Relaxed structures from a DFT study of interstitial H in amorphous Ga-Zn oxide (Ga:Zn = 2:1)

They can include metastable forms and reference structures, such as a clean host or a free molecule. Learned potentials proposed many of the starting structures, and made any amorphous part.

A periodic cell (Ga48HO96Zn24, charge -1), relaxed in HSE06:
169
Lattice="12.7739 0 0 0 12.7739 0 0 0 12.7739" pbc="T T T"
Ga 0.77 4.59 0.043
Ga 8.96 1.58 0.088
O 6.952 4.789 0.334
Ga 4.643 11.63 0.34
O 2.807 11.536 0.449
Ga 3.485 5.556 0.497
Ga 9.116 11.407 0.524
Ga 5.74 3.23 0.745
Ga 4.205 8.483 0.751
O 10.73 7.807 0.972
O 0.045 9.95 1.093
Ga 1.932 10.003 1.079
O 9.911 0.161 1.181
O 12.703 0.896 1.246
Ga 7.095 8.951 1.194
Ga 11.359 6.091 1.29
Zn 1.714 0.122 1.358
O 7.947 2.322 1.41
O 7.768 10.622 1.441
O 1.983 4.71 1.471
O 3.105 1.306 1.645
O 12.392 4.029 1.75
Zn 8.063 5.64 1.777
O 5.383 12.304 1.856
O 9.915 5.081 1.979
Zn 2.831 3.07 2.066
O 8.144 7.674 2.113
O 5.584 8.451 2.114
O 4.098 5.999 2.223
Ga 11.269 0.642 2.33
O 3.029 8.957 2.289
O 4.979 3.09 2.435
Ga 9.774 8.365 2.488
O 10.36 10.081 2.481
O 12.549 6.508 2.624
O 1.296 11.416 2.718
Zn 4.576 1.101 2.844
Ga 12.259 10.568 2.796
Ga 10.951 3.79 2.86
Ga 8.468 1.7 3.019
O 10.342 2.077 3.082
Ga 0.809 4.829 3.096
Ga 6.498 11.866 3.225
O 6.848 5.423 3.29
Zn 3.037 7.183 3.299
Zn 4.964 4.77 3.411
O 8.154 12.695 3.474
Zn 6.308 7.312 3.585
O 11.469 12.108 3.557
O 1.879 3.408 3.749
Zn 4.494 9.514 3.669
Zn 9.591 11.389 3.785
O 10.274 7.486 4.068
O 12.679 9.237 4.077
O 6.217 10.321 4.095
O 1.683 6.164 4.176
Ga 12.151 7.418 4.157
Ga 2.068 11.937 4.277
O 5.523 0.344 4.415
O 11.895 4.322 4.355
O 7.733 2.527 4.465
Zn 7.688 4.369 4.584
O 2.716 0.812 4.727
O 4.501 7.633 4.657
O 3.403 10.757 4.772
O 7.43 7.744 5.097
Ga 1.889 2.449 5.26
O 4.822 4.887 5.442
Ga 9.049 7.038 5.427
Zn 7.365 9.635 5.413
O 9.116 10.45 5.38
Zn 7.037 1.021 5.463
O 0.73 11.653 5.553
O 8.914 5.21 5.739
O 0.194 1.857 5.83
Ga 0.22 9.868 5.782
Ga 1.246 5.968 5.923
O 12.538 7.089 5.927
Zn 4.216 0.481 6.015
Ga 11.97 3.527 6.033
Ga 4.423 6.62 6.184
O 10.252 2.696 6.448
O 0.98 4.248 6.425
Ga 12.675 0.198 6.522
Ga 3.244 10.345 6.536
O 3.178 2.692 6.624
Ga 4.865 3.427 6.572
O 1.7 9.331 6.647
O 8.185 0.126 6.717
O 10.886 12.592 6.687
O 5.662 1.704 6.824
Ga 10.178 10.87 6.782
O 2.674 6.57 6.929
O 11.609 9.777 6.9
O 9.543 7.838 6.997
Ga 9.612 1.147 7.234
Ga 9.454 4.268 7.26
O 11.29 4.739 7.444
O 3.969 8.93 7.415
O 3.383 11.988 7.363
Zn 11.469 7.83 7.493
O 6.83 9.67 7.474
O 5.63 6.835 7.68
O 6.015 3.963 7.873
Zn 2.147 3.631 8.001
Ga 2.15 8.089 7.992
Zn 7.499 11.613 8.024
Ga 8.42 8.79 8.064
O 8.4 2.576 8.262
Ga 5.501 8.617 8.317
O 9.179 10.483 8.338
O 0.474 12.684 8.276
Ga 6.541 2.067 8.512
O 8.465 5.303 8.515
Ga 6.611 5.525 8.568
O 0.322 8.148 8.673
O 0.582 2.883 8.828
Ga 2.216 12.128 8.834
Ga 12.178 4.238 8.988
O 10.266 0.912 9.078
O 6.863 0.243 9.191
O 3.165 4.498 9.408
O 10.7 7.197 9.426
O 7.809 7.794 9.458
Ga 11.823 12.754 9.54
O 2.752 7.514 9.639
O 2.046 10.457 9.573
Ga 9.477 2.414 9.798
O 0.389 5.612 9.775
Ga 9.103 6.496 9.824
Zn 0.198 9.889 9.758
O 11.44 11.019 9.801
O 2.686 0.759 9.896
O 5.453 2.384 9.965
O 10.728 3.723 9.977
O 5.105 9.088 10.019
Ga 2.245 5.854 10.192
Ga 12.35 7.211 10.179
Zn 1.251 1.952 10.363
O 6.341 5.239 10.434
Zn 9.654 10.569 10.373
Zn 4.42 0.933 10.521
Zn 4.607 3.983 10.585
O 7.605 10.643 10.613
Zn 3.141 9.152 10.683
Ga 7.022 12.392 10.912
O 12.566 0.712 11.011
O 8.298 2.63 11.204
Ga 6.419 9.383 11.223
O 12.481 8.615 11.314
Ga 7.665 4.329 11.448
O 9.062 5.524 11.391
O 5.317 12.441 11.592
Zn 10.621 4.348 11.829
O 0.747 2.971 11.985
O 2.059 5.695 11.981
O 8.426 12.759 12.015
Zn 6.212 6.463 12.111
O 7.212 8.118 12.282
O 10.125 10.268 12.262
O 11.985 5.592 12.398
Ga 12.229 1.754 12.478
O 4.353 4.084 12.521
O 4.463 6.974 12.501
O 2.656 8.943 12.512
H 5.99 2.005 12.611
O 10.566 2.513 12.572
O 5.311 9.916 12.725
Ga 11.533 9.172 12.765

A periodic cell (Ga48HO96Zn24, charge -1), relaxed in r2SCAN:
169
Lattice="12.7739 0 0 0 12.7739 0 0 0 12.7739" pbc="T T T"
O 5.334 9.959 0.014
Ga 8.967 1.652 0.065
Ga 0.868 4.566 0.141
O 7.141 4.91 0.311
Ga 4.664 11.687 0.343
Ga 9.032 11.492 0.514
O 2.821 11.612 0.532
Zn 3.587 1.978 0.624
Ga 3.552 5.562 0.575
Ga 4.205 8.547 0.757
O 10.758 7.891 0.952
O 0.047 10.014 1.096
Ga 1.938 10.048 1.11
O 9.805 0.253 1.23
O 12.649 0.788 1.181
Ga 11.473 6.226 1.219
Ga 7.087 8.977 1.247
Zn 1.66 0.124 1.466
O 7.911 2.408 1.452
O 2.112 4.827 1.522
O 7.729 10.678 1.486
Ga 6.556 3.746 1.7
Zn 8.369 5.874 1.675
O 12.613 3.861 1.801
O 10.106 5.082 1.826
O 5.343 12.414 1.881
O 8.228 7.751 2.079
O 5.585 8.381 2.129
O 2.81 1.397 2.199
O 5.021 2.931 2.175
Ga 11.252 0.657 2.32
O 3.027 8.926 2.292
O 4.303 5.868 2.404
Ga 9.843 8.412 2.525
O 10.391 10.127 2.499
O 12.629 6.487 2.584
Ga 11.087 3.831 2.819
Ga 12.278 10.587 2.836
O 1.32 11.368 2.767
O 7.061 5.093 2.923
Zn 4.481 1.112 3.059
Ga 8.54 1.718 3.082
O 10.377 2.141 3.056
Ga 1.005 4.734 3.087
Zn 3.043 7.142 3.25
Ga 6.507 11.889 3.198
Zn 4.045 4.187 3.418
Zn 6.002 6.837 3.388
O 8.173 12.713 3.476
O 11.474 12.148 3.577
Zn 4.561 9.461 3.669
Zn 9.586 11.406 3.795
O 2.256 3.606 3.981
O 10.302 7.398 4.033
Ga 12.208 7.358 4.137
O 12.704 9.205 4.076
O 6.248 10.327 4.051
O 1.676 6.211 4.186
O 12.012 4.323 4.348
Ga 2.13 11.889 4.31
O 5.545 0.312 4.485
O 7.71 2.512 4.465
O 4.457 7.607 4.636
Zn 7.183 4.333 4.726
O 7.324 7.537 4.826
O 3.431 10.671 4.791
O 2.785 0.723 4.883
O 5.229 4.336 5.083
Zn 7.399 9.432 5.234
Ga 2 2.388 5.276
Ga 8.955 6.893 5.298
O 9.113 10.368 5.333
Zn 7.09 1 5.484
O 0.77 11.595 5.566
O 8.735 5.085 5.655
O 0.27 1.854 5.789
Ga 0.259 9.805 5.8
Ga 1.261 5.959 5.933
O 12.569 7.118 5.94
Ga 12.009 3.521 6.031
Zn 4.31 0.41 6.134
O 10.3 2.658 6.389
Ga 4.303 7.237 6.387
Ga 12.758 0.187 6.516
Ga 4.927 3.316 6.538
O 0.956 4.289 6.528
Ga 3.295 10.342 6.58
O 8.292 0.067 6.654
O 3.211 2.673 6.697
O 1.752 9.333 6.742
Ga 10.196 10.873 6.713
O 10.962 12.573 6.673
O 5.736 1.624 6.914
O 9.477 7.747 6.857
O 11.594 9.728 6.856
O 2.628 6.65 6.984
Ga 9.675 1.126 7.208
Ga 9.404 4.215 7.168
O 4.204 8.92 7.297
O 11.228 4.747 7.414
Zn 11.386 7.786 7.431
O 6.908 9.681 7.385
O 3.484 11.938 7.444
O 5.664 6.888 7.671
Zn 2.14 3.599 8.022
O 5.842 3.965 7.994
Ga 8.493 8.791 7.97
Zn 7.548 11.587 7.955
Ga 1.936 8.061 8.087
O 8.401 2.612 8.221
O 9.245 10.465 8.308
O 0.553 12.702 8.277
O 8.456 5.316 8.441
Ga 5.692 8.655 8.402
Ga 6.621 5.531 8.476
Ga 6.537 2.003 8.608
O 0.192 8.208 8.695
O 0.556 2.887 8.857
Ga 2.319 12.201 8.913
Ga 12.167 4.265 8.956
O 7.026 0.232 9.149
O 10.299 0.951 9.052
O 3.13 4.569 9.357
O 10.628 7.274 9.373
O 7.76 7.847 9.364
Ga 11.878 0.04 9.513
O 2.05 10.497 9.592
O 0.355 5.675 9.744
O 2.705 7.568 9.669
Ga 9.49 2.457 9.757
Ga 9.049 6.517 9.761
Zn 0.191 9.959 9.789
O 11.446 11.086 9.81
O 2.814 0.88 9.869
O 10.744 3.752 9.999
O 5.116 9.142 10.045
O 5.608 2.36 10.158
Zn 4.728 4.052 10.225
Ga 2.213 5.873 10.229
Ga 12.259 7.243 10.196
Zn 9.654 10.629 10.345
Zn 1.343 1.99 10.384
O 6.4 5.347 10.379
O 7.626 10.684 10.628
Zn 3.143 9.223 10.678
Ga 6.963 12.436 10.876
O 12.607 0.76 10.993
Zn 4.231 1.317 11.166
O 8.333 2.672 11.212
O 9.095 5.568 11.336
O 12.434 8.664 11.314
Ga 6.43 9.454 11.271
Ga 7.672 4.375 11.387
O 5.274 12.431 11.546
Zn 10.651 4.392 11.846
O 0.814 2.976 12.017
O 2.112 5.683 12.005
O 8.324 0.068 12.055
Zn 6.213 6.505 12.088
O 4.592 4.372 12.273
O 7.216 8.159 12.3
O 10.099 10.383 12.267
H 4.427 3.411 12.424
O 12.077 5.58 12.396
Ga 12.26 1.785 12.47
O 2.671 9.026 12.505
O 10.592 2.563 12.628
O 4.48 6.996 12.604
Ga 11.516 9.296 12.76

A periodic cell (Ga48HO96Zn24, charge -1), relaxed in HSE06:
169
Lattice="12.7739 0 0 0 12.7739 0 0 0 12.7739" pbc="T T T"
Ga 9.035 1.643 0.071
Ga 0.864 4.649 0.172
O 7.106 4.883 0.336
Ga 4.667 11.671 0.308
Ga 9.04 11.492 0.505
O 2.844 11.569 0.547
H 4.713 3.521 0.694
Ga 3.524 5.584 0.673
Ga 4.209 8.53 0.733
O 10.752 7.884 0.965
O 0.059 9.973 1.101
Ga 1.943 10.018 1.081
O 9.833 0.239 1.229
O 12.682 0.758 1.172
Ga 7.08 8.992 1.229
Ga 11.474 6.229 1.253
Zn 1.744 0.156 1.475
O 8.021 2.412 1.478
O 7.745 10.669 1.458
O 1.947 5.242 1.579
O 2.906 1.59 1.708
Zn 8.405 5.923 1.656
Ga 6.756 3.763 1.832
O 12.634 3.893 1.826
O 10.111 5.057 1.802
O 5.392 12.428 1.798
O 8.227 7.781 2.066
O 5.585 8.386 2.119
O 5.181 3.042 2.235
O 3.019 8.886 2.248
Ga 11.291 0.639 2.304
O 4.311 5.87 2.465
Ga 9.836 8.426 2.533
O 10.404 10.126 2.498
Zn 4.51 1.227 2.684
O 12.537 6.5 2.677
O 1.31 11.396 2.734
Ga 11.104 3.824 2.821
Ga 12.287 10.582 2.828
O 7.173 5.159 2.987
Ga 8.607 1.689 3.107
O 10.433 2.12 3.06
Ga 0.965 4.801 3.139
Ga 6.457 11.951 3.21
Zn 3.006 7.128 3.272
Zn 5.995 6.849 3.413
Zn 4.089 4.197 3.472
O 8.166 12.707 3.47
Zn 4.573 9.435 3.625
O 11.48 12.138 3.567
Zn 9.586 11.403 3.789
O 2.251 3.613 3.913
O 10.247 7.439 4.071
O 12.68 9.22 4.1
O 6.215 10.383 4.058
Ga 12.141 7.392 4.2
O 1.646 6.232 4.254
Ga 2.104 11.867 4.291
O 5.503 0.427 4.351
O 7.748 2.531 4.44
O 11.999 4.318 4.365
O 2.741 0.75 4.696
O 4.437 7.599 4.666
O 3.401 10.631 4.702
Zn 7.216 4.344 4.779
O 7.303 7.574 4.851
O 5.258 4.343 5.115
Ga 1.978 2.392 5.208
Zn 7.373 9.472 5.232
Ga 8.917 6.921 5.343
O 9.1 10.383 5.338
Zn 7.051 1.031 5.441
O 0.76 11.601 5.554
O 8.729 5.12 5.734
O 0.264 1.864 5.774
Ga 0.249 9.821 5.815
Zn 4.278 0.4 5.969
Ga 11.989 3.527 6.047
Ga 1.221 5.965 5.986
O 12.519 7.108 5.981
O 10.288 2.674 6.387
Ga 4.29 7.187 6.411
Ga 12.705 0.195 6.46
Ga 4.929 3.264 6.516
Ga 3.325 10.256 6.473
O 8.258 0.112 6.641
O 3.195 2.676 6.615
O 0.933 4.289 6.567
O 10.917 12.585 6.62
O 1.756 9.301 6.7
Ga 10.183 10.878 6.712
O 5.705 1.568 6.887
O 9.451 7.771 6.898
O 11.588 9.748 6.87
O 2.606 6.643 7.018
Ga 9.658 1.145 7.201
Ga 9.384 4.221 7.229
O 4.215 8.884 7.28
O 3.461 11.883 7.255
O 6.896 9.675 7.404
O 11.217 4.712 7.47
Zn 11.359 7.803 7.461
O 5.63 6.829 7.733
O 5.91 3.867 7.936
Zn 7.542 11.611 7.933
Zn 2.196 3.559 8.03
Ga 8.476 8.818 8.007
Ga 1.925 8.085 8.098
O 8.437 2.617 8.237
O 0.497 12.661 8.205
O 9.241 10.489 8.312
Ga 5.691 8.618 8.4
O 8.374 5.298 8.521
Ga 6.536 2.012 8.58
Ga 6.514 5.433 8.582
O 0.181 8.216 8.7
Ga 2.279 12.105 8.704
O 0.637 2.913 8.947
O 10.338 0.976 9.039
Ga 12.206 4.252 8.984
O 7.042 0.242 9.145
O 3.233 4.522 9.392
O 10.626 7.231 9.396
O 7.766 7.883 9.413
Ga 11.917 0.08 9.517
O 2.849 0.816 9.5
O 2.039 10.441 9.488
O 2.7 7.551 9.66
Ga 9.526 2.466 9.768
O 0.385 5.682 9.753
Ga 9.024 6.519 9.777
Zn 0.166 9.961 9.794
O 11.462 11.142 9.864
O 10.779 3.755 10.03
O 5.129 9.136 10.035
O 5.674 2.312 10.181
Ga 2.259 5.838 10.19
Ga 12.268 7.236 10.191
Zn 1.514 1.935 10.385
Zn 9.664 10.667 10.357
O 6.281 5.233 10.481
Zn 4.554 3.805 10.601
Zn 3.152 9.221 10.638
O 7.635 10.707 10.649
Zn 4.179 1.146 10.874
Ga 6.98 12.466 10.875
O 12.696 0.828 10.965
O 8.393 2.676 11.239
Ga 6.449 9.456 11.249
O 12.419 8.656 11.312
Ga 7.655 4.34 11.415
O 9.053 5.559 11.353
O 5.279 12.419 11.52
Zn 10.635 4.403 11.868
O 2.205 5.557 11.954
O 8.345 0.08 12.058
Zn 6.229 6.503 12.1
O 0.969 2.963 12.189
O 7.204 8.156 12.293
O 10.113 10.381 12.275
O 12.075 5.599 12.416
Ga 12.339 1.79 12.48
O 2.692 9.014 12.467
O 10.663 2.547 12.62
O 4.49 6.934 12.642
Zn 2.969 2.218 12.694
O 4.279 4.002 12.716
Ga 11.513 9.281 12.767
O 5.343 9.942 12.771

A periodic cell (Ga48HO96Zn24, charge -1), relaxed in r2SCAN:
169
Lattice="12.7739 0 0 0 12.7739 0 0 0 12.7739" pbc="T T T"
Ga 8.829 1.708 0.076
O 4.681 4.004 0.132
Ga 0.824 4.687 0.132
O 7.186 4.993 0.312
Ga 4.561 11.696 0.293
O 2.716 11.535 0.382
Ga 9.007 11.527 0.504
Ga 3.656 5.524 0.6
Ga 4.185 8.522 0.707
O 10.772 7.929 1.028
Ga 1.883 9.986 1.003
O 0.007 10.031 1.067
O 9.813 0.291 1.153
Ga 7.074 9 1.241
Zn 1.62 0.121 1.321
O 12.635 0.962 1.251
Ga 11.474 6.259 1.343
O 3.096 1.272 1.423
O 7.669 2.438 1.404
Ga 6.138 3.837 1.501
O 2.099 4.734 1.534
O 7.694 10.715 1.486
Zn 2.994 3.05 1.814
O 12.527 4.038 1.821
Zn 8.285 5.839 1.754
O 5.276 12.275 1.871
O 10.072 5.194 1.991
O 8.185 7.771 2.101
O 5.55 8.418 2.104
O 2.975 8.931 2.221
Ga 11.176 0.725 2.322
O 4.199 5.947 2.424
Ga 9.784 8.48 2.534
O 10.345 10.196 2.502
O 4.921 3.015 2.677
O 12.69 6.563 2.697
O 1.272 11.46 2.703
Ga 12.244 10.657 2.802
Zn 4.499 1.052 2.874
Ga 11.024 3.863 2.878
O 6.853 5.115 2.886
Ga 8.372 1.839 3.038
O 10.245 2.208 3.003
Ga 6.56 11.846 3.117
Ga 0.915 4.787 3.176
Zn 2.977 7.263 3.272
O 8.175 0.01 3.41
Zn 6.014 6.911 3.407
Zn 4.629 9.48 3.608
O 11.453 12.217 3.568
O 2.234 3.453 3.794
Zn 4.08 4.513 3.764
Zn 9.582 11.489 3.834
O 6.33 10.306 4.035
O 10.255 7.474 4.052
O 12.664 9.294 4.075
Ga 12.117 7.483 4.174
Ga 2.134 11.877 4.241
O 1.888 6.037 4.255
O 5.615 0.271 4.391
O 12.061 4.273 4.371
O 7.669 2.567 4.523
O 2.878 0.754 4.579
O 4.466 7.623 4.64
O 3.437 10.636 4.649
Zn 7.146 4.396 4.684
O 7.328 7.552 4.873
Ga 2.051 2.334 5.223
O 5.199 4.636 5.349
Ga 8.951 6.896 5.344
Zn 7.45 9.452 5.273
O 9.171 10.393 5.351
Zn 7.136 0.956 5.454
O 8.766 5.077 5.636
O 0.834 11.632 5.564
O 0.355 1.831 5.827
Ga 0.294 9.855 5.802
Zn 4.398 0.289 5.946
O 12.58 7.107 5.907
Ga 1.295 5.997 5.983
Ga 12.067 3.502 6.078
O 10.357 2.643 6.368
Ga 4.367 7.099 6.376
Ga 3.349 10.234 6.431
O 1.005 4.301 6.548
O 8.36 0.055 6.644
Ga 0.07 0.18 6.603
O 3.233 2.684 6.627
Ga 4.974 3.281 6.557
O 1.807 9.219 6.578
Ga 10.252 10.888 6.738
O 11.038 12.578 6.721
O 5.738 1.568 6.837
O 9.527 7.765 6.873
O 11.663 9.746 6.905
O 2.677 6.619 7.036
Ga 9.727 1.131 7.237
Ga 9.413 4.189 7.167
O 3.501 11.867 7.209
O 4.224 8.844 7.267
O 11.265 4.705 7.45
O 6.947 9.662 7.395
Zn 11.448 7.775 7.45
O 5.698 6.816 7.721
Zn 2.231 3.616 8.029
O 6.005 3.836 7.959
Ga 8.536 8.794 7.999
Zn 7.594 11.589 7.959
Ga 2.069 8.163 8.125
O 8.48 2.574 8.202
O 9.292 10.472 8.328
O 0.673 12.664 8.34
O 8.447 5.288 8.449
Ga 5.715 8.606 8.375
Ga 6.532 2.003 8.564
Ga 6.575 5.424 8.592
O 0.28 8.146 8.68
O 0.645 2.857 8.876
Ga 2.547 12.064 8.896
Ga 12.221 4.234 8.988
O 7.074 0.246 9.128
O 10.381 0.956 9.094
O 10.723 7.185 9.331
O 2.12 10.213 9.314
O 7.85 7.866 9.411
O 3.219 4.346 9.539
Ga 11.989 0.062 9.56
Ga 9.108 6.494 9.719
O 2.803 7.458 9.666
Zn 0.199 9.931 9.691
Ga 9.514 2.452 9.778
O 0.428 5.616 9.818
O 11.511 11.115 9.865
O 5.357 2.099 9.98
O 10.796 3.722 10.026
O 5.147 9.124 10.012
Zn 4.032 0.65 10.237
Ga 2.327 5.779 10.213
Ga 12.336 7.212 10.199
Zn 9.675 10.675 10.34
Zn 1.314 2.192 10.535
O 6.406 5.299 10.456
Zn 3.187 9.131 10.647
O 7.607 10.745 10.611
Zn 4.399 3.484 10.947
Ga 6.911 12.492 10.868
O 12.685 0.8 11.065
O 8.255 2.678 11.155
O 9.183 5.587 11.322
O 12.411 8.676 11.282
Ga 6.429 9.504 11.252
O 3.023 1.962 11.416
Ga 7.749 4.427 11.418
O 5.212 12.481 11.537
Zn 10.757 4.445 11.839
O 0.426 3.204 11.972
O 2.255 5.559 12.017
Zn 6.293 6.558 12.023
O 8.234 0.101 12.085
O 7.233 8.232 12.296
O 10.057 10.387 12.262
H 3.023 1.701 12.365
O 2.63 8.913 12.443
Ga 12.116 1.824 12.489
O 12.081 5.754 12.458
O 10.459 2.626 12.647
O 4.545 6.953 12.592
Ga 11.48 9.285 12.73
O 5.259 9.964 12.726

A periodic cell (Ga48HO96Zn24, charge -1), relaxed in HSE06:
169
Lattice="12.7739 0 0 0 12.7739 0 0 0 12.7739" pbc="T T T"
Ga 8.827 1.706 0.065
O 4.701 4.022 0.114
Ga 0.82 4.675 0.148
O 7.2 4.986 0.298
Ga 4.569 11.685 0.293
O 2.73 11.52 0.401
Ga 9.001 11.527 0.49
Ga 3.653 5.509 0.604
Ga 4.193 8.515 0.711
O 10.785 7.922 1.031
Ga 1.894 9.971 1.004
O 0.021 10.021 1.075
O 9.799 0.287 1.152
O 12.624 0.942 1.235
Ga 7.083 8.984 1.235
Zn 1.617 0.105 1.325
O 3.082 1.269 1.428
O 7.673 2.429 1.392
Ga 11.475 6.252 1.356
Ga 6.141 3.838 1.48
O 2.1 4.725 1.54
O 7.709 10.692 1.469
Zn 8.294 5.824 1.748
O 12.541 4.023 1.844
Zn 2.965 3.034 1.855
O 5.303 12.281 1.852
O 10.083 5.185 2.008
O 8.201 7.76 2.084
O 5.56 8.414 2.101
O 2.986 8.924 2.221
Ga 11.172 0.713 2.307
O 4.195 5.937 2.425
Ga 9.791 8.468 2.53
O 10.363 10.173 2.516
O 4.923 3.011 2.645
O 12.682 6.556 2.708
O 1.271 11.461 2.718
Zn 4.524 1.055 2.838
Ga 12.253 10.648 2.807
Ga 11.034 3.853 2.887
O 6.851 5.11 2.869
Ga 8.385 1.819 3.014
O 10.253 2.2 2.986
Ga 6.552 11.85 3.127
Ga 0.916 4.785 3.189
Zn 2.985 7.247 3.277
Zn 6.021 6.913 3.405
O 8.171 12.772 3.396
O 11.449 12.21 3.549
Zn 4.618 9.476 3.613
O 2.24 3.458 3.813
Zn 4.113 4.498 3.756
Zn 9.583 11.477 3.821
O 6.315 10.312 4.033
O 10.261 7.475 4.052
O 12.677 9.29 4.082
Ga 12.12 7.485 4.178
O 1.868 6.045 4.26
Ga 2.127 11.879 4.254
O 5.61 0.277 4.384
O 12.063 4.263 4.38
O 7.695 2.555 4.497
O 2.864 0.753 4.601
O 4.464 7.618 4.647
Zn 7.167 4.378 4.662
O 3.425 10.638 4.665
O 7.341 7.559 4.857
Ga 2.053 2.336 5.237
O 5.235 4.583 5.327
Ga 8.953 6.897 5.337
Zn 7.444 9.459 5.266
Zn 7.133 0.971 5.445
O 9.159 10.412 5.356
O 8.772 5.083 5.631
O 0.824 11.637 5.569
O 0.359 1.841 5.844
Ga 0.296 9.86 5.805
Zn 4.392 0.299 5.944
O 12.578 7.112 5.909
Ga 1.289 6.004 5.986
Ga 12.07 3.507 6.087
O 10.358 2.651 6.379
Ga 4.349 7.146 6.392
Ga 3.345 10.249 6.447
O 8.356 0.075 6.645
Ga 0.06 0.185 6.602
O 3.235 2.703 6.631
Ga 4.98 3.276 6.561
O 1 4.316 6.562
O 1.803 9.244 6.605
Ga 10.247 10.896 6.735
O 11.032 12.583 6.717
O 5.741 1.568 6.839
O 9.515 7.775 6.861
O 11.652 9.753 6.881
O 2.663 6.653 7.031
Ga 9.726 1.139 7.235
Ga 9.417 4.197 7.161
O 3.499 11.877 7.219
O 4.241 8.87 7.266
Zn 11.435 7.792 7.438
O 6.949 9.665 7.394
O 11.265 4.698 7.458
O 5.685 6.822 7.718
Zn 7.6 11.598 7.95
Zn 2.234 3.627 8.038
O 5.995 3.836 7.966
Ga 8.536 8.803 7.989
Ga 2.039 8.171 8.135
O 8.476 2.58 8.206
O 9.292 10.475 8.323
O 0.659 12.676 8.336
O 8.441 5.295 8.43
Ga 5.73 8.607 8.377
Ga 6.533 2 8.566
Ga 6.57 5.426 8.579
O 0.258 8.166 8.68
O 0.656 2.878 8.893
Ga 2.532 12.071 8.899
Ga 12.224 4.24 8.993
O 7.063 0.239 9.13
O 10.381 0.966 9.085
O 10.704 7.203 9.324
O 2.111 10.226 9.331
O 7.843 7.866 9.387
O 3.212 4.374 9.548
Ga 11.98 0.068 9.555
Ga 9.096 6.496 9.703
O 2.773 7.464 9.668
Zn 0.197 9.94 9.722
Ga 9.516 2.458 9.771
O 0.411 5.635 9.825
O 11.507 11.126 9.867
O 5.366 2.102 9.982
O 10.802 3.716 10.023
O 5.156 9.117 10.011
Ga 2.308 5.789 10.232
Ga 12.315 7.229 10.181
Zn 4.044 0.654 10.252
Zn 9.679 10.67 10.347
O 6.425 5.308 10.441
Zn 1.308 2.185 10.55
Zn 3.192 9.13 10.645
O 7.609 10.738 10.627
Zn 4.393 3.486 10.935
Ga 6.914 12.482 10.866
O 12.674 0.803 11.057
O 8.264 2.685 11.148
O 9.188 5.581 11.295
O 12.397 8.67 11.287
Ga 6.426 9.501 11.258
O 3.026 1.965 11.423
Ga 7.755 4.429 11.403
O 5.22 12.463 11.537
Zn 10.757 4.439 11.834
O 0.429 3.192 11.992
O 2.244 5.553 12.031
Zn 6.277 6.543 12.021
O 8.238 0.101 12.074
O 7.217 8.221 12.291
O 10.071 10.39 12.271
H 3.033 1.715 12.37
O 2.642 8.912 12.447
Ga 12.112 1.816 12.485
O 12.077 5.729 12.486
O 10.458 2.611 12.635
O 4.537 6.943 12.606
Ga 11.486 9.284 12.744
O 5.258 9.957 12.726
